Relaxed structures from a DFT study of a free-standing (100) film of 8 cation layers cut from tetragonal (P42/nmc) ZrO2; indexed on a 3.6 × 3.6 × 5.2 Å cell, at +3% biaxial strain, bare

They can include metastable forms, forms that only their symmetry keeps from distorting, and reference structures, such as a clean host or a free molecule. Many lattices were held, and may come from another functional. Learned potentials proposed many of the starting structures, and made any amorphous part.

A bulk crystal (ZrO2), relaxed in r2SCAN+rVV10 with the lattice of the film's plane held:
{"group": "Pmmn", "origin": 2, "cell": {"a": 3.515, "b": 3.703, "c": 5.36}, "sites": [["O", "2b", 0.25, 0.75, 0.0601], ["O", "2b", 0.25, 0.75, 0.5618], ["Zr", "2a", 0.25, 0.25, 0.7447]]}

A film (32 O and 16 Zr atoms), relaxed in r2SCAN+rVV10:
48
Lattice="5.3599 0 0 0 7.4052 0 0 0 26.8" pbc="T T F"
O 0.226 1.853 7.017
O 0.226 5.554 7.017
O 2.675 1.849 7.065
O 2.675 5.556 7.065
Zr 1.341 0.002 7.407
Zr 1.338 3.704 7.407
Zr 4.095 1.853 8.471
Zr 4.095 5.556 8.471
O 5.213 0.001 8.749
O 5.213 3.704 8.751
O 2.666 0.001 8.911
O 2.666 3.704 8.91
O 3.769 1.853 10.603
O 3.769 5.555 10.603
O 1.23 1.853 10.777
O 1.23 5.555 10.777
Zr 2.217 0.001 10.983
Zr 2.217 3.704 10.982
Zr 5.032 1.852 12.193
Zr 5.032 5.555 12.193
O 0.673 0.001 12.41
O 0.674 3.704 12.41
O 3.495 0.002 12.543
O 3.494 3.705 12.543
O 4.541 1.853 14.257
O 4.541 5.556 14.257
O 2.002 1.854 14.39
O 2.002 5.556 14.39
Zr 3.005 0.002 14.607
Zr 3.005 3.705 14.607
Zr 0.459 1.854 15.817
Zr 0.459 5.556 15.817
O 1.446 0.003 16.023
O 1.446 3.705 16.023
O 4.268 0.003 16.197
O 4.268 3.705 16.197
O 0.012 1.854 17.89
O 0.012 5.557 17.89
O 2.826 1.855 18.05
O 2.826 5.557 18.05
Zr 3.943 0.003 18.329
Zr 3.943 3.706 18.329
Zr 1.339 1.855 19.393
Zr 1.339 5.558 19.393
O 0.004 0.003 19.735
O 0.004 3.705 19.735
O 2.453 0.003 19.783
O 2.453 3.706 19.783

A film (32 O and 16 Zr atoms), relaxed in r2SCAN+rVV10:
48
Lattice="5.3599 0 0 0 7.4052 0 0 0 26.8" pbc="T T F"
O 0.223 1.852 7.007
O 0.223 5.554 7.007
O 2.672 1.852 7.056
O 2.672 5.555 7.056
Zr 1.337 0 7.399
Zr 1.336 3.703 7.399
Zr 4.093 1.853 8.461
Zr 4.093 5.555 8.461
O 5.208 0.001 8.739
O 5.208 3.703 8.74
O 2.661 0.002 8.905
O 2.661 3.704 8.904
O 3.773 1.853 10.598
O 3.773 5.555 10.598
O 1.235 1.854 10.774
O 1.235 5.556 10.774
Zr 2.224 0.002 10.98
Zr 2.224 3.705 10.98
Zr 5.037 1.854 12.189
Zr 5.037 5.557 12.189
O 0.68 0.003 12.405
O 0.68 3.705 12.405
O 3.502 0.002 12.542
O 3.502 3.705 12.542
O 4.559 1.854 14.258
O 4.559 5.556 14.258
O 2.021 1.854 14.395
O 2.021 5.557 14.395
Zr 3.023 0.003 14.611
Zr 3.023 3.705 14.611
Zr 0.477 1.854 15.821
Zr 0.477 5.557 15.821
O 1.465 0.003 16.026
O 1.465 3.705 16.026
O 4.287 0.003 16.203
O 4.287 3.706 16.203
O 0.037 1.854 17.896
O 0.036 5.557 17.896
O 2.849 1.855 18.06
O 2.849 5.558 18.061
Zr 3.965 0.003 18.338
Zr 3.965 3.706 18.338
Zr 1.361 1.856 19.402
Zr 1.36 5.558 19.402
O 0.026 0.003 19.744
O 0.026 3.706 19.744
O 2.475 0.004 19.793
O 2.475 3.707 19.793
